Relaxed point defects in InLiMg14S15Se (P4mm)

Each is one defect in a periodic cell, named by the atoms that it adds and removes. Nearby atoms may have rearranged, and its site needn't be the most stable one. Unless it was free, the lattice is the bulk crystal's, which may come from another functional.

S in place of one Mg atom (In2Li2Mg27S31Se2, charge +2), loosely relaxed in r2SCAN:
64
Lattice="-7.4071 -7.4071 0 7.4071 -7.4071 0 0 -7.4071 10.4707" pbc="T T T"
S 1.888 -12.928 0.014
Mg -0.002 -11.113 0.001
S 1.886 -9.296 0.016
S 5.518 -9.294 0.023
Mg -3.703 -7.407 0.003
Mg 3.701 -7.408 0.002
S -1.889 -5.52 0.023
Mg -0.001 -3.704 0.003
S -0.003 -14.817 2.553
Mg 1.805 -13.019 2.643
Se -3.704 -11.11 2.585
S 0.018 -11.113 2.606
Mg 1.805 -9.206 2.646
Mg 5.606 -9.21 2.647
S -3.698 -7.401 2.608
S 0 -7.406 2.552
S 3.705 -7.413 2.606
Mg -1.799 -5.604 2.645
S -0.004 -3.702 2.606
Mg -1.83 -12.981 2.687
Mg -5.575 -9.236 2.685
Mg -1.828 -9.242 2.686
Mg 1.832 -5.576 2.686
Se 3.706 -11.113 2.789
S 1.83 -16.647 5.24
Mg -3.703 -14.776 5.239
S -1.831 -12.986 5.24
S 1.98 -12.835 5.245
S 5.424 -12.838 5.246
Mg -7.36 -11.113 5.235
Mg -0.048 -11.108 5.238
S 3.706 -11.111 5.208
S 1.977 -9.383 5.245
S 5.433 -9.384 5.245
S -1.835 -9.235 5.239
Mg -3.707 -7.45 5.238
S 1.832 -5.579 5.24
Li -0.002 -14.818 5.259
Mg -3.704 -11.112 5.251
Li 0.003 -7.411 5.26
Mg -1.861 -16.663 7.835
Mg 1.852 -16.668 7.785
Mg -5.559 -12.958 7.784
Mg -1.856 -12.964 7.785
Mg 1.852 -12.962 7.835
Mg 5.551 -12.965 7.837
S -3.705 -11.111 7.799
S 3.697 -11.113 7.807
Mg -1.854 -9.261 7.784
Mg 1.852 -9.265 7.831
S -0.006 -18.514 7.862
S -3.712 -14.808 7.868
S 0 -14.811 7.879
S 3.703 -14.821 7.865
S -0.008 -11.114 7.866
S 0.001 -7.413 7.882
Mg -3.708 -11.111 10.24
In -0.001 -14.813 10.434
Mg 3.709 -11.111 10.449
In -0.001 -7.407 10.437
S -1.861 -16.674 10.46
S 1.861 -12.953 10.456
S 5.544 -12.958 10.461
S 1.861 -9.268 10.452

S in place of one Mg atom (In2Li2Mg27S31Se2, charge -2), relaxed in r2SCAN:
64
Lattice="-7.4071 -7.4071 0 7.4071 -7.4071 0 0 -7.4071 10.4707" pbc="T T T"
S 1.883 -12.941 0.016
Mg -0.074 -11.16 0.043
S 1.86 -9.338 0.026
S -1.891 -5.534 0.014
Mg 0.069 -3.753 0.041
S -1.871 -1.93 0.025
S -1.701 -13.171 0.146
In -7.344 -7.482 0.055
In -0.069 -7.477 0.062
Mg 3.698 -7.43 0.057
S 1.693 -5.756 0.166
Se -3.708 -11.135 2.567
S 0.005 -11.128 2.636
Se 3.698 -11.122 2.567
S -3.71 -7.406 2.64
S 3.699 -7.439 2.643
S -0.022 -3.721 2.64
S 0.061 -14.845 2.689
Mg -1.839 -12.997 2.707
Mg 1.819 -13.007 2.714
Mg -5.545 -9.284 2.7
Mg -1.875 -9.283 2.701
Mg 1.788 -9.219 2.682
Mg 5.608 -9.219 2.681
S -0.075 -7.444 2.695
Mg -1.832 -5.602 2.721
Mg 1.826 -5.589 2.715
Mg 3.696 -11.081 5.139
S -1.822 -16.609 5.182
Mg -3.711 -11.112 5.217
S 1.809 -9.202 5.178
Mg -0.026 -18.501 5.262
Mg -3.709 -14.792 5.258
Li 0.01 -14.815 5.251
Mg 3.699 -14.83 5.287
S -5.566 -12.926 5.268
S -1.854 -12.924 5.267
S 1.901 -12.912 5.313
S 5.49 -12.91 5.323
Mg 0.01 -11.09 5.258
S -5.542 -9.282 5.284
S -1.881 -9.285 5.285
Li -0.03 -7.402 5.259
S 3.711 -10.374 7.453
Mg 1.855 -16.7 7.829
Mg -1.706 -16.494 7.801
Mg -5.566 -12.914 7.816
Mg -1.857 -12.913 7.814
Mg -1.866 -9.29 7.828
Mg 1.709 -9.085 7.787
S -0.047 -18.515 7.906
S 3.696 -14.952 7.918
S 0.03 -14.781 7.869
S -3.712 -14.635 7.872
Mg 1.824 -13.052 7.864
Mg 5.545 -13.05 7.902
S -3.71 -11.102 7.881
S 0.034 -11.105 7.902
S -0.043 -7.374 7.867
S 3.661 -11.796 8.868
Mg -3.706 -11.137 10.4
S -1.833 -16.638 10.458
Mg -3.707 -14.852 10.469
S 1.827 -9.237 10.46

S in place of one Mg atom (In2Li2Mg27S31Se2, charge -4), relaxed in r2SCAN:
64
Lattice="-7.4071 -7.4071 0 7.4071 -7.4071 0 0 -7.4071 10.4707" pbc="T T T"
S -1.764 -13.046 0.009
Mg -0.042 -11.108 0.002
S -5.615 -9.193 0
S -1.776 -9.181 0.009
Mg -3.701 -7.449 0.002
Mg 3.709 -7.362 0.003
S 1.779 -5.634 0.001
Mg 0.046 -3.703 0.002
S 0.007 -11.113 2.607
Se 3.704 -11.109 2.563
S -3.703 -7.404 2.609
S 3.704 -7.414 2.608
S -0.002 -3.705 2.608
S 0.004 -14.818 2.741
Mg -1.855 -12.961 2.668
Mg 1.799 -13.017 2.665
Mg -5.55 -9.263 2.671
Mg -1.853 -9.262 2.669
Mg 1.795 -9.204 2.663
Mg 5.613 -9.204 2.661
S 0 -7.402 2.74
Mg -1.798 -5.609 2.664
Mg 1.859 -5.551 2.667
Se -3.701 -11.109 2.941
Mg 3.701 -11.111 5.119
Mg -0.001 -18.517 5.241
Mg -3.703 -14.814 5.24
Mg 3.705 -14.81 5.242
S 1.852 -12.959 5.201
Mg 0.002 -11.11 5.24
S 1.854 -9.261 5.199
S 5.55 -9.261 5.198
S -1.855 -5.551 5.2
S 1.859 -16.667 5.297
Li 0.001 -14.821 5.258
S -5.551 -12.96 5.294
S -1.852 -12.957 5.291
S -1.855 -9.263 5.293
Li -0.001 -7.401 5.258
Mg -3.702 -11.111 5.41
S 3.698 -11.106 7.461
S 0 -14.816 7.746
S 0.003 -7.403 7.745
Mg -1.909 -16.722 7.817
Mg 1.81 -16.628 7.82
Mg -5.592 -13.001 7.818
Mg -1.813 -13.002 7.818
Mg 1.909 -12.906 7.814
Mg 5.492 -12.904 7.823
Mg 1.904 -9.312 7.811
Mg -1.809 -9.218 7.819
S -0.012 -18.521 7.869
S -3.702 -14.822 7.867
S 3.703 -14.808 7.869
S -3.702 -11.108 7.883
S 0.005 -11.113 7.869
In 0.001 -14.816 10.441
Mg -3.703 -11.114 10.395
S 3.721 -11.129 10.396
In 0.009 -7.42 10.441
S 1.931 -16.742 10.453
S -5.482 -12.887 10.453
S -1.922 -12.886 10.456
S -1.927 -9.339 10.456

S in place of one Mg atom (In2Li2Mg27S31Se2, charge +1, atomic moments summing to 0.7 μB), relaxed in r2SCAN:
64
Lattice="-7.4071 -7.4071 0 7.4071 -7.4071 0 0 -7.4071 10.4707" pbc="T T T"
S -1.843 -12.971 0.015
Mg -3.702 -11.112 0.028
Mg -0.001 -11.109 0
S -5.559 -9.251 0.014
S -1.847 -9.252 0.014
Mg -3.703 -7.407 0
Mg 3.704 -7.406 0.001
S 1.844 -5.564 0.015
Mg 0 -3.702 0.001
Se 3.705 -11.11 2.44
S 0 -14.814 2.582
Mg 1.835 -12.984 2.633
Se -3.702 -11.11 2.608
S 0.007 -11.112 2.605
Mg 1.833 -9.238 2.635
Mg 5.576 -9.239 2.636
S -3.703 -7.405 2.607
S -0.001 -7.405 2.582
S 3.704 -7.411 2.607
Mg -1.833 -5.576 2.634
S -0.004 -3.705 2.604
Mg -1.822 -12.992 2.691
Mg -5.586 -9.229 2.688
Mg -1.821 -9.23 2.691
Mg 1.823 -5.585 2.689
S 1.841 -16.656 5.243
Mg -3.704 -14.793 5.236
S -1.841 -12.973 5.245
S 1.99 -12.828 5.241
S 5.416 -12.83 5.237
Mg -7.383 -11.11 5.235
Mg -0.026 -11.109 5.237
S 3.701 -11.119 5.214
S 1.986 -9.392 5.24
S 5.42 -9.39 5.236
S -1.843 -9.249 5.246
Mg -3.704 -7.432 5.236
S 1.84 -5.566 5.243
Li -0.007 -14.823 5.254
Mg -3.704 -11.112 5.278
Li 0.004 -7.412 5.254
Mg -1.882 -16.693 7.838
Mg 1.841 -16.659 7.785
Mg -5.564 -12.97 7.784
Mg -1.845 -12.972 7.787
Mg 1.879 -12.936 7.841
Mg 5.523 -12.937 7.84
S -3.704 -11.109 7.835
Mg -1.843 -9.25 7.788
Mg 1.877 -9.287 7.839
S -0.006 -18.52 7.863
S -3.706 -14.817 7.862
S 0.001 -14.81 7.852
S 3.702 -14.815 7.863
S 0 -11.113 7.866
S 0.001 -7.408 7.852
S 3.701 -11.111 8.053
Mg -3.706 -11.112 10.299
S 1.856 -16.668 10.448
In 0 -14.817 10.431
S -5.555 -12.962 10.447
In -0.001 -7.41 10.431
S -1.854 -12.962 10.45
S -1.858 -9.26 10.451

S in place of one Mg atom (In2Li2Mg27S31Se2, charge -1, atomic moments summing to 0.7 μB), relaxed in r2SCAN:
64
Lattice="-7.4071 -7.4071 0 7.4071 -7.4071 0 0 -7.4071 10.4707" pbc="T T T"
S 1.866 -12.934 0.011
Mg -0.052 -11.129 0.04
S 1.863 -9.317 0.01
In -7.362 -7.465 0.021
In -0.061 -7.468 0.039
Mg -3.712 -7.438 0.016
S -1.884 -5.53 0.009
Mg 0.039 -3.725 0.045
S -1.876 -1.905 0.01
S -1.745 -13.112 0.089
Mg 3.693 -7.452 0.058
S 1.717 -5.715 0.139
Se 3.696 -11.122 2.548
S 0.012 -14.826 2.648
Se -3.712 -11.123 2.568
S 0.008 -11.118 2.634
S -3.712 -7.4 2.63
S 3.699 -7.433 2.643
S -0.026 -3.707 2.639
Mg -1.858 -12.971 2.721
Mg 1.81 -13.006 2.701
Mg -5.553 -9.275 2.69
Mg -1.871 -9.277 2.695
Mg 1.804 -9.224 2.696
Mg 5.589 -9.224 2.7
S -0.036 -7.431 2.664
Mg -1.824 -5.599 2.704
Mg 1.836 -5.568 2.73
Mg 3.693 -11.146 5.111
S -1.865 -16.653 5.241
Mg -3.71 -11.111 5.213
S 1.854 -9.252 5.239
Mg -0.017 -18.51 5.264
S 1.852 -16.684 5.275
Mg -3.709 -14.79 5.265
Li 0.003 -14.81 5.253
S -5.562 -12.936 5.277
S -1.857 -12.936 5.277
S 1.891 -12.934 5.303
S 5.504 -12.935 5.301
Mg 0.002 -11.104 5.264
S -1.868 -9.281 5.279
Mg -3.709 -7.437 5.26
Li -0.016 -7.41 5.258
S 3.754 -10.535 7.5
Mg 1.853 -16.694 7.814
Mg -1.725 -16.471 7.832
Mg 1.823 -13.08 7.845
Mg 5.572 -13.074 7.845
Mg -5.564 -12.915 7.818
Mg -1.854 -12.913 7.817
Mg -1.857 -9.288 7.816
Mg 1.745 -9.082 7.818
S -0.062 -18.521 7.902
S 3.702 -14.896 7.898
S 0.029 -14.785 7.868
S -3.713 -14.676 7.887
S -3.708 -11.096 7.873
S 0.062 -11.113 7.905
S -0.033 -7.387 7.859
S 3.632 -11.742 9.083
Mg -3.709 -11.132 10.387
S -1.831 -16.63 10.462
S 1.816 -9.223 10.461

S in place of one Mg atom (In2Li2Mg27S31Se2, charge -3, atomic moments summing to 0.6 μB), loosely relaxed in r2SCAN:
64
Lattice="-7.4071 -7.4071 0 7.4071 -7.4071 0 0 -7.4071 10.4707" pbc="T T T"
S -1.711 -13.103 0.003
Mg -0.031 -11.109 0.002
S -5.687 -9.121 0.002
S -1.715 -9.119 0.004
Mg -3.701 -7.437 0.002
Mg 3.706 -7.375 0.002
S 1.716 -5.694 0.002
Mg 0.034 -3.702 0.003
S 0.005 -11.112 2.607
Se 3.704 -11.11 2.584
S -3.703 -7.402 2.611
S 3.704 -7.414 2.611
S -0.001 -3.705 2.609
S 0.001 -14.816 2.715
Mg -1.83 -12.986 2.67
Mg 1.812 -13.003 2.675
Se -3.702 -11.111 2.749
Mg -5.575 -9.237 2.67
Mg -1.829 -9.237 2.67
Mg 1.81 -9.219 2.674
Mg 5.598 -9.219 2.673
S 0 -7.405 2.715
Mg -1.811 -5.596 2.674
Mg 1.833 -5.578 2.67
Mg -0.001 -18.518 5.24
Mg -3.702 -14.816 5.24
Mg 3.705 -14.812 5.24
S 1.867 -12.947 5.228
S 5.543 -12.95 5.227
Mg 0.004 -11.111 5.24
Mg 3.704 -11.111 5.215
S 1.868 -9.275 5.228
S 5.542 -9.273 5.227
Li 0.001 -14.818 5.251
S -5.536 -12.945 5.263
S -1.87 -12.941 5.262
Mg -3.703 -11.111 5.334
S -5.535 -9.278 5.264
S -1.871 -9.281 5.262
Li 0.001 -7.404 5.251
S 3.704 -11.11 7.659
Mg -1.874 -16.688 7.816
Mg 1.832 -16.647 7.808
S 0.003 -14.816 7.754
Mg -5.574 -12.982 7.807
Mg -1.83 -12.984 7.806
Mg 1.877 -12.941 7.815
Mg 5.532 -12.941 7.817
Mg 1.876 -9.282 7.815
Mg -1.828 -9.238 7.807
S 0.004 -7.405 7.755
S -0.004 -18.519 7.867
S -3.702 -14.816 7.864
S 3.706 -14.815 7.864
S -3.702 -11.11 7.865
S 0.001 -11.112 7.869
In 0.001 -14.816 10.434
Mg -3.703 -11.113 10.399
S 3.709 -11.113 10.442
In 0.002 -7.411 10.435
S 1.919 -16.733 10.456
S -5.491 -12.898 10.456
S -1.913 -12.897 10.458
S -1.917 -9.327 10.458

S in place of one In atom (InLi2Mg28S31Se2, charge +1), loosely relaxed in r2SCAN:
64
Lattice="-7.4071 -7.4071 0 7.4071 -7.4071 0 0 -7.4071 10.4707" pbc="T T T"
Mg 0.008 -11.107 0.008
Mg -3.706 -7.411 0.008
Mg 3.701 -7.411 0.011
Mg 0.008 -3.694 0.009
S -0.004 -14.811 2.466
Se -3.697 -11.122 2.517
Se 3.705 -11.106 2.518
S 0.001 -7.408 2.516
S 0.01 -11.105 2.599
S -3.692 -7.41 2.599
S 3.703 -7.409 2.602
S 0.009 -3.714 2.595
Mg -1.806 -13.003 2.709
Mg 1.816 -13.006 2.694
Mg -5.592 -9.219 2.684
Mg -1.824 -9.239 2.696
Mg 1.831 -9.231 2.703
Mg 5.603 -9.222 2.699
Mg -1.825 -5.578 2.694
Mg 1.832 -5.585 2.7
Mg -3.7 -14.816 5.244
Mg 3.703 -14.815 5.241
S -1.868 -12.943 5.242
S 1.876 -12.942 5.237
Mg -7.404 -11.112 5.238
Mg 0.003 -11.111 5.245
S -5.531 -9.283 5.234
S 5.54 -9.282 5.238
Li -0.007 -7.407 5.176
Li 0.013 -14.816 5.299
S -5.544 -12.952 5.26
S 5.547 -12.956 5.254
Mg -3.699 -11.111 5.28
Mg 3.707 -11.113 5.282
S -1.86 -9.266 5.257
S 1.863 -9.271 5.263
Mg -1.848 -16.663 7.782
Mg 1.853 -16.665 7.781
Mg -5.547 -12.954 7.788
Mg -1.849 -12.968 7.784
Mg 1.855 -12.966 7.782
Mg 5.553 -12.958 7.781
Mg -1.85 -9.264 7.789
Mg 1.857 -9.267 7.795
S 0 -18.518 7.881
S -3.706 -14.816 7.882
S 0.003 -14.816 7.911
S 3.71 -14.816 7.883
S -3.697 -11.111 7.924
S 0 -11.115 7.886
S 3.713 -11.114 7.925
S 0.005 -7.401 8.051
In 0.002 -14.815 10.435
Mg -3.711 -11.12 10.398
Mg 3.656 -11.06 10.398
S -0.026 -7.392 10.399
S -1.703 -20.513 10.467
S -1.875 -16.695 10.455
S 1.886 -16.693 10.452
S -5.682 -13.082 10.457
S -1.876 -12.936 10.456
S 1.887 -12.939 10.451
S 1.751 -9.157 10.455
S -1.729 -9.133 10.465

Se in place of one Li atom (In2LiMg28S30Se3, charge +1), loosely relaxed in r2SCAN:
64
Lattice="-7.4071 -7.4071 0 7.4071 -7.4071 0 0 -7.4071 10.4707" pbc="T T T"
S -1.885 -9.305 0.038
S 1.897 -9.297 0.033
S -1.884 -5.511 0.041
S 1.897 -5.519 0.034
In 0.004 -7.409 0.115
S -0.001 -14.815 2.264
Mg -1.815 -12.999 2.589
Mg 1.815 -13.002 2.59
Se -3.704 -11.109 2.636
S 0.004 -11.12 2.61
Se 3.702 -11.117 2.634
Mg -5.592 -9.222 2.59
Mg 5.593 -9.224 2.593
S -3.709 -7.409 2.607
S 0.001 -7.408 2.62
S 3.714 -7.407 2.609
S 0.002 -3.696 2.609
Mg -1.836 -9.25 2.679
Mg 1.842 -9.247 2.679
Mg -1.837 -5.567 2.682
Mg 1.842 -5.57 2.681
S -1.773 -16.594 5.24
S 1.779 -16.598 5.241
Se -0.001 -14.802 5.223
S -1.768 -13.041 5.238
S 1.772 -13.036 5.239
S -5.504 -12.923 5.245
S 5.508 -12.922 5.248
Mg 0.001 -11.06 5.232
S -1.897 -9.302 5.245
S 1.9 -9.302 5.244
Mg -3.658 -7.41 5.234
Mg 3.658 -7.411 5.231
Mg 0.002 -3.753 5.23
Mg -3.714 -11.099 5.288
Mg 3.71 -11.105 5.288
Li 0.002 -7.407 5.26
S -0.001 -18.506 7.849
Mg 5.543 -12.952 7.795
Mg -5.541 -12.947 7.793
S -3.697 -11.118 7.825
S 3.709 -11.108 7.826
Mg -1.865 -9.273 7.793
Mg 1.867 -9.277 7.792
S 0.004 -7.409 7.829
Mg -1.839 -16.653 7.881
Mg 1.842 -16.655 7.877
S -3.695 -14.815 7.857
S 3.694 -14.814 7.852
Mg -1.839 -12.977 7.883
Mg 1.843 -12.975 7.881
S 0 -11.125 7.851
S 0.003 -14.815 8.168
In -0.005 -7.409 10.308
S -5.521 -12.925 10.411
S 5.514 -12.929 10.417
Mg -3.704 -11.117 10.405
Mg 3.705 -11.106 10.407
S -1.893 -9.296 10.416
S 1.887 -9.3 10.41
Mg 0.002 -18.518 10.466
Mg -3.699 -14.816 10.468
Mg 3.703 -14.816 10.466
Mg 0.003 -11.112 10.467

Se in place of one Li atom (In2LiMg28S30Se3, charge +3), loosely relaxed in r2SCAN:
64
Lattice="-7.4071 -7.4071 0 7.4071 -7.4071 0 0 -7.4071 10.4707" pbc="T T T"
In 0.004 -7.41 0.14
S 0.006 -14.816 2.642
Mg -1.834 -12.974 2.603
Mg 1.844 -12.978 2.608
Se -3.7 -11.113 2.584
S 0.004 -11.114 2.6
Se 3.704 -11.113 2.583
Mg 5.571 -9.251 2.607
Mg -5.561 -9.246 2.61
S -3.698 -7.408 2.605
S 3.715 -7.406 2.603
S 0.004 -3.701 2.6
Mg -1.825 -9.238 2.696
Mg 1.832 -9.235 2.694
S 0.002 -7.408 2.651
Mg -1.826 -5.578 2.698
Mg 1.832 -5.581 2.696
S -1.766 -16.589 5.241
S 1.771 -16.594 5.238
S -1.768 -13.043 5.239
S 1.773 -13.038 5.236
S -5.482 -12.901 5.25
Mg 0.002 -11.036 5.228
S 1.918 -9.326 5.248
Mg -3.628 -7.413 5.228
Mg 3.626 -7.413 5.227
Mg 0.002 -3.784 5.226
Se -0.007 -14.802 5.284
S 5.486 -12.9 5.255
Mg -3.717 -11.097 5.287
Mg 3.707 -11.109 5.287
S -1.916 -9.327 5.253
Li 0.002 -7.407 5.267
S -0.005 -14.817 7.711
S -3.697 -14.813 7.85
S 3.685 -14.812 7.85
Mg -5.561 -12.965 7.791
Mg 5.561 -12.969 7.793
Mg -1.849 -9.255 7.793
Mg 1.849 -9.259 7.791
S 0 -7.41 7.825
S -0.001 -18.503 7.853
Mg -1.888 -16.697 7.854
Mg 1.885 -16.701 7.853
Mg -1.885 -12.935 7.856
Mg 1.881 -12.93 7.854
S -3.7 -11.116 7.869
S -0.001 -11.125 7.855
S 3.705 -11.113 7.869
In -0.001 -7.408 10.337
S -1.827 -16.639 10.444
S -1.827 -12.991 10.446
Mg -3.703 -11.108 10.405
Mg 3.706 -11.113 10.405
Mg 0.002 -18.52 10.465
S -5.56 -16.653 10.466
S 1.827 -16.642 10.45
Mg -3.702 -14.816 10.466
Mg 3.707 -14.816 10.465
S -5.56 -12.977 10.466
S 1.827 -12.988 10.451
S 5.567 -12.973 10.462
Mg 0.002 -11.108 10.467
S -1.84 -9.25 10.462

Se in place of one Li atom (In2LiMg28S30Se3, charge -1), loosely relaxed in r2SCAN:
64
Lattice="-7.4071 -7.4071 0 7.4071 -7.4071 0 0 -7.4071 10.4707" pbc="T T T"
Mg -3.683 -7.41 0.01
In 0.028 -7.413 0.017
Mg 0.027 -3.698 0
S 0.027 -14.817 2.381
S 3.682 -7.414 2.549
Se -3.688 -11.102 2.556
S 0.038 -11.087 2.563
Se 3.721 -11.124 2.555
Mg 1.856 -9.252 2.625
S -3.696 -7.412 2.586
S 0.019 -7.41 2.559
Mg 1.857 -5.569 2.629
S 0.036 -3.736 2.565
Mg -1.794 -13.012 2.736
Mg 1.826 -13.001 2.701
Mg -5.584 -9.228 2.702
Mg -1.817 -9.244 2.696
Mg 5.614 -9.218 2.733
Mg -1.819 -5.579 2.696
Se -1.526 -14.768 5.215
Mg 3.685 -14.815 5.237
S -5.509 -12.933 5.24
S 1.886 -12.937 5.247
Mg -7.282 -11.211 5.24
Mg 0.148 -11.008 5.241
S 5.612 -9.777 5.248
S -5.53 -9.28 5.248
S 1.895 -9.291 5.241
S -1.851 -9.183 5.246
Mg 3.427 -7.417 5.223
S -1.844 -5.633 5.246
S -1.788 -12.401 5.253
Mg 3.663 -11.255 5.28
Mg -3.765 -10.966 5.28
Li -0.045 -7.41 5.263
Mg -1.813 -16.661 7.756
Mg 1.842 -16.651 7.786
Mg -1.813 -12.972 7.758
Mg 1.846 -12.985 7.785
Mg 5.564 -12.963 7.79
Mg -5.512 -12.946 7.837
Mg -1.84 -9.266 7.789
Mg 1.894 -9.281 7.842
S 0.041 -18.558 7.903
S -3.715 -14.819 7.906
S 3.712 -14.819 7.875
S -3.691 -11.097 7.89
S 0.046 -11.078 7.907
S 3.718 -11.126 7.89
S 0.035 -7.408 7.879
S 0.022 -14.817 8.042
S 5.555 -12.949 10.448
Mg -3.678 -11.117 10.4
Mg 3.731 -11.114 10.401
S -1.857 -9.281 10.446
In 0.026 -7.414 10.387
Mg 0.025 -18.524 10.469
S -5.506 -16.697 10.458
S -1.846 -16.685 10.464
S 1.899 -16.685 10.46
Mg 3.724 -14.817 10.453
S -1.841 -12.95 10.463
S 1.896 -12.951 10.463
S -5.512 -12.941 10.456

Se in place of one Li atom (In2LiMg28S30Se3, charge +2, atomic moments summing to 0.7 μB), relaxed in r2SCAN:
64
Lattice="-7.4071 -7.4071 0 7.4071 -7.4071 0 0 -7.4071 10.4707" pbc="T T T"
S -1.865 -9.273 0.014
S 1.87 -9.271 0.015
S -1.86 -5.544 0.015
S 1.865 -5.546 0.016
In 0.004 -7.411 0.076
S 0.003 -14.814 2.415
Mg -1.83 -12.982 2.588
Mg 1.834 -12.984 2.59
Se -3.701 -11.11 2.617
S 0.002 -11.121 2.608
Se 3.704 -11.112 2.617
Mg -5.574 -9.24 2.592
Mg 5.579 -9.242 2.591
S -3.709 -7.409 2.606
S 0.002 -7.407 2.603
S 3.719 -7.409 2.609
S 0.002 -3.697 2.608
Mg -1.828 -9.24 2.683
Mg 1.834 -9.239 2.684
Mg -1.831 -5.576 2.685
Mg 1.836 -5.578 2.685
S -1.766 -16.584 5.242
S 1.77 -16.589 5.237
S -1.761 -13.05 5.241
S 1.766 -13.045 5.237
S -5.499 -12.913 5.248
S 5.501 -12.912 5.249
Mg 0.002 -11.047 5.23
S -1.904 -9.313 5.249
S 1.906 -9.312 5.248
Mg -3.639 -7.41 5.229
Mg 3.638 -7.41 5.231
Mg 0.002 -3.766 5.23
Se -0.004 -14.806 5.26
Mg -3.714 -11.1 5.287
Mg 3.707 -11.108 5.287
Li 0.003 -7.408 5.254
S 3.687 -14.816 7.85
Mg -5.55 -12.96 7.794
Mg 5.552 -12.962 7.794
S -3.701 -11.113 7.841
S 3.705 -11.109 7.841
Mg -1.853 -9.261 7.795
Mg 1.855 -9.264 7.795
S 0.001 -7.407 7.834
S 0.001 -18.507 7.852
Mg -1.86 -16.677 7.878
Mg 1.86 -16.677 7.875
S -3.691 -14.816 7.853
Mg -1.862 -12.953 7.88
Mg 1.862 -12.953 7.877
S 0.001 -11.126 7.852
S -0.002 -14.814 8.006
In -0.001 -7.41 10.338
S -5.539 -12.946 10.435
S 5.54 -12.948 10.434
Mg -3.702 -11.114 10.407
Mg 3.705 -11.112 10.407
S -1.871 -9.277 10.434
S 1.873 -9.278 10.436
Mg 0.002 -18.516 10.467
Mg -3.702 -14.815 10.467
Mg 3.706 -14.815 10.466
Mg 0.002 -11.109 10.468

Se in place of one Mg atom (In2Li2Mg27S30Se3, charge -2), loosely relaxed in r2SCAN:
64
Lattice="-7.4071 -7.4071 0 7.4071 -7.4071 0 0 -7.4071 10.4707" pbc="T T T"
Mg -0.004 -11.113 0.004
Mg -3.703 -7.411 0.005
Mg 3.703 -7.406 0.005
Mg 0.006 -3.704 0.005
Se -3.7 -11.111 2.483
S 0.002 -11.11 2.608
Se 3.705 -11.112 2.604
S -3.704 -7.405 2.615
S 3.704 -7.41 2.614
S 0.001 -3.704 2.609
S -0.001 -14.817 2.732
Mg -1.803 -13.012 2.671
Mg 1.817 -12.997 2.675
Mg -5.602 -9.211 2.668
Mg -1.804 -9.21 2.67
Mg 1.818 -9.224 2.675
Mg 5.591 -9.225 2.675
S -0.001 -7.406 2.732
Mg -1.815 -5.59 2.675
Mg 1.805 -5.604 2.667
Mg -0.002 -18.519 5.242
Mg -3.701 -14.819 5.242
Mg 3.705 -14.812 5.242
S -5.513 -12.922 5.234
S -1.894 -12.918 5.236
Mg 0.005 -11.111 5.242
S -5.514 -9.301 5.234
S -1.893 -9.305 5.237
S 5.525 -9.294 5.25
Li 0.001 -14.812 5.255
S 1.889 -12.927 5.251
S 5.524 -12.929 5.251
Mg -3.703 -11.111 5.32
Mg 3.706 -11.111 5.26
S 1.888 -9.296 5.25
Li 0 -7.41 5.254
Mg 1.844 -16.657 7.805
Mg -1.835 -16.648 7.811
S 0.004 -14.818 7.751
Mg -5.565 -12.971 7.804
Mg -1.839 -12.974 7.805
Mg 1.836 -12.981 7.812
Mg 5.575 -12.981 7.812
Mg -1.84 -9.249 7.805
Mg 1.836 -9.242 7.811
S 0.005 -7.406 7.751
S -0.003 -18.517 7.873
S -3.702 -14.813 7.868
S 3.707 -14.815 7.868
S -3.702 -11.112 7.86
S 0.001 -11.111 7.872
S 3.701 -11.112 7.894
In 0.009 -14.807 10.444
Mg -3.703 -11.111 10.408
Se 3.704 -11.111 10.391
In 0.007 -7.412 10.445
S 1.915 -16.733 10.456
S -5.698 -16.518 10.468
S -1.706 -16.517 10.466
S 1.71 -13.111 10.469
S 5.7 -13.115 10.467
S -5.49 -12.898 10.456
S -1.915 -12.897 10.456
S -1.915 -9.324 10.457

Se in place of one Mg atom (In2Li2Mg27S30Se3, charge -4), relaxed in r2SCAN:
64
Lattice="-7.4071 -7.4071 0 7.4071 -7.4071 0 0 -7.4071 10.4707" pbc="T T T"
Mg 0.076 -11.171 0.044
Mg -3.756 -7.336 0.011
Mg 0.011 -3.64 0.002
In 0.061 -14.72 0.08
S 0.003 -10.659 2.536
Se 0.37 -13.251 2.631
Se 3.635 -11.164 2.596
Se -3.694 -11.119 2.599
Mg 5.45 -9.399 2.63
S -3.624 -7.433 2.584
S 3.707 -7.403 2.58
S 0.037 -7.318 2.594
S 0.003 -3.795 2.61
Mg -2.042 -12.988 2.67
Mg -5.386 -9.247 2.65
Mg 1.898 -9.187 2.695
Mg -1.838 -9.106 2.691
Mg -1.866 -5.563 2.682
Mg 1.8 -5.557 2.676
S 0.02 -15.474 2.926
Mg 0.094 -11.187 5.102
Mg 0.01 -18.476 5.223
Mg 3.682 -14.759 5.204
S -5.486 -12.931 5.214
S 5.562 -12.941 5.234
S -1.843 -9.269 5.236
S 1.901 -9.249 5.245
Li -0.005 -7.425 5.248
Mg -3.663 -14.84 5.278
Li 0.13 -14.735 5.26
S -1.881 -12.94 5.274
Mg 3.678 -11.152 5.269
Mg -3.642 -11.087 5.318
S -5.449 -9.321 5.299
S 5.485 -9.337 5.28
S 1.936 -12.935 5.472
Mg -5.55 -12.965 7.726
S 0.029 -7.396 7.691
S 0.016 -18.481 7.837
Mg -1.835 -16.663 7.787
Mg 1.909 -16.663 7.795
S -3.658 -14.817 7.849
Mg 5.606 -12.965 7.788
Mg -1.827 -12.935 7.798
S -3.62 -11.063 7.82
S 3.736 -11.077 7.844
Mg -1.781 -9.219 7.786
Mg 1.845 -9.221 7.795
S 0.022 -14.81 7.853
S 3.754 -14.806 7.878
Mg 1.898 -12.928 7.867
S 0.02 -11.091 7.872
S -5.39 -12.81 10.156
Mg 3.735 -11.063 10.344
S -1.839 -16.623 10.4
S 1.894 -16.618 10.396
In 0.012 -14.819 10.443
Mg 3.793 -14.812 10.418
S 1.872 -12.951 10.45
S -1.812 -12.949 10.43
S 5.429 -12.798 10.383
Mg -3.693 -11.111 10.406
S -1.944 -9.385 10.434
S 1.985 -9.369 10.425
